Relaxed crystal structures

Cs2ScF5 (P4/mmm), relaxed in r2SCAN:
{"group": "P4/mmm", "cell": {"a": 6.68, "c": 4.125}, "sites": [["Cs", "2e", 0, 0.5, 0.5], ["Sc", "1a", 0, 0, 0], ["F", "1b", 0, 0, 0.5], ["F", "4j", 0.2112, 0.2112, 0]]}

CsTiF5 (Immm), relaxed in r2SCAN:
{"group": "Immm", "cell": {"a": 6.964, "b": 8.683, "c": 3.985}, "sites": [["Cs", "2d", 0.5, 0, 0.5], ["Ti", "2a", 0, 0, 0], ["F", "2c", 0.5, 0.5, 0], ["F", "8n", 0.1887, 0.1468, 0]]}

CsTiF5 (C2/m), relaxed in r2SCAN:
{"group": "C2/m", "cell": {"a": 12.904, "b": 3.961, "c": 6.926, "beta": 136.86}, "sites": [["Cs", "2d", 0, 0.5, 0.5], ["Ti", "2a", 0, 0, 0], ["F", "2b", 0, 0.5, 0], ["F", "4i", 0.1555, 0, 0.0332], ["F", "4i", 0.1315, 0, 0.3829]]}

CsSnF5 (C2/m), relaxed in r2SCAN:
{"group": "C2/m", "cell": {"a": 13.462, "b": 4.151, "c": 6.972, "beta": 139.35}, "sites": [["Cs", "2d", 0, 0.5, 0.5], ["Sn", "2a", 0, 0, 0], ["F", "2b", 0, 0.5, 0], ["F", "4i", 0.1582, 0, 0.0353], ["F", "4i", 0.1421, 0, 0.4205]]}

CsHfF5 (C2/m), relaxed in r2SCAN:
{"group": "C2/m", "cell": {"a": 13.71, "b": 4.166, "c": 7.059, "beta": 140.65}, "sites": [["Cs", "2d", 0, 0.5, 0.5], ["Hf", "2a", 0, 0, 0], ["F", "2b", 0, 0.5, 0], ["F", "4i", 0.1581, 0, 0.0352], ["F", "4i", 0.1478, 0, 0.4337]]}

CsReF5 (C2/m), relaxed in r2SCAN:
{"group": "C2/m", "cell": {"a": 13.52, "b": 4.021, "c": 7.033, "beta": 139.83}, "sites": [["Cs", "2d", 0, 0.5, 0.5], ["Re", "2a", 0, 0, 0], ["F", "2b", 0, 0.5, 0], ["F", "4i", 0.1557, 0, 0.0303], ["F", "4i", 0.1417, 0, 0.4202]]}
